Relaxed structures: I4/mmm In(001) on I4/mmm TiGa3(112)

5 cells of In(001) on 2 of TiGa3(112), with [2-10] along [1-31]; the film is strained by +1.4% and −2.5% in the plane and +1.6% along its normal. The learned potential PET-MAD placed the film on the substrate, for up to three pairs of terminations. DFT then relaxed up to 6 Å on each side of the interface, with the rest of the substrate held and the rest of the film rigid, and the same atoms of each slab alone.

The interface (Ga36In25Ti12), relaxed in r2SCAN+rVV10:
73
Lattice="5.0985 5.3044 0 -5.0985 5.3044 0 0 0 38.4" pbc="T T F"
Ga -2.102 5.298 7.543
Ga 2.996 5.298 7.543
Ga 0.688 1.393 7.672
Ga 0.685 3.911 7.675
Ga 0.688 6.697 7.672
Ga 0.685 9.216 7.675
Ti -1.776 2.646 7.838
Ti -1.776 7.95 7.838
Ga -2.982 3.979 9.947
Ga 2.117 3.979 9.947
Ti -0.469 5.303 9.864
Ti 4.629 5.303 9.864
Ga -2.983 6.627 9.946
Ga 2.115 6.627 9.946
Ga -0.385 2.65 9.996
Ga -0.385 7.954 9.996
Ti 0.96 2.652 12.206
Ga -1.59 3.978 12.206
Ga 3.509 3.978 12.206
Ga -4.139 5.304 12.206
Ga 0.96 5.304 12.206
Ga -1.59 6.63 12.206
Ga 3.509 6.63 12.206
Ti 0.96 7.957 12.206
Ti 2.36 5.303 14.448
Ga -0.193 1.324 14.462
Ga 2.379 2.652 14.463
Ga -0.184 3.979 14.458
Ti -2.739 5.307 14.458
Ga -0.187 6.627 14.458
Ga 2.373 7.957 14.458
Ga -0.19 9.285 14.468
Ga 1.167 1.34 16.706
Ga 1.187 3.981 16.714
Ga -1.368 5.303 16.703
Ga 3.748 5.306 16.7
Ga 1.212 6.632 16.704
Ga 1.195 9.27 16.723
Ti -1.342 2.656 16.756
Ti -1.337 7.952 16.772
Ga 2.638 4.011 18.922
Ti 0.019 5.316 18.925
Ga -2.522 6.601 18.908
Ga -2.471 4.016 18.988
Ti -5.082 5.313 18.976
Ga 2.617 6.599 18.974
Ga 0.063 2.686 19.125
Ga 0.184 7.944 19.103
In -1.352 6.017 21.446
In 1.482 4.857 21.479
In 0.62 1.444 21.592
In -2.395 2.72 21.631
In -0.535 9.218 21.572
In 2.578 2.728 23.866
In -0.399 3.589 24.038
In 0.494 7.228 23.998
In -3.312 4.902 24.063
In 3.442 5.829 24.067
In 0.52 1.65 26.703
In -2.539 2.711 26.703
In 1.54 4.832 26.703
In -1.519 5.893 26.703
In -0.5 9.076 26.703
In 2.558 2.703 29.063
In -0.502 3.764 29.063
In -3.561 4.824 29.063
In 3.577 5.885 29.063
In 0.518 6.946 29.063
In 0.518 1.644 31.441
In -2.541 2.705 31.441
In 1.538 4.827 31.441
In -1.521 5.888 31.441
In -0.501 9.07 31.441

The strained slab of I4/mmm In(001) alone (In25), relaxed in r2SCAN+rVV10:
25
Lattice="5.0985 5.3044 0 -5.0985 5.3044 0 0 0 23.04" pbc="T T F"
In 0.566 1.659 6.482
In -2.493 2.72 6.482
In 1.586 4.841 6.482
In -1.474 5.902 6.482
In -0.454 9.085 6.482
In 2.606 2.72 8.968
In -0.454 3.781 8.968
In -3.513 4.842 8.968
In 3.625 5.902 8.968
In 0.566 6.963 8.968
In 0.57 1.663 11.52
In -2.489 2.724 11.52
In 1.59 4.846 11.52
In -1.469 5.907 11.52
In -0.449 9.09 11.52
In 2.608 2.716 13.88
In -0.451 3.777 13.88
In -3.51 4.838 13.88
In 3.627 5.899 13.88
In 0.568 6.96 13.88
In 0.569 1.658 16.257
In -2.491 2.719 16.257
In 1.588 4.841 16.257
In -1.471 5.902 16.257
In -0.451 9.084 16.257
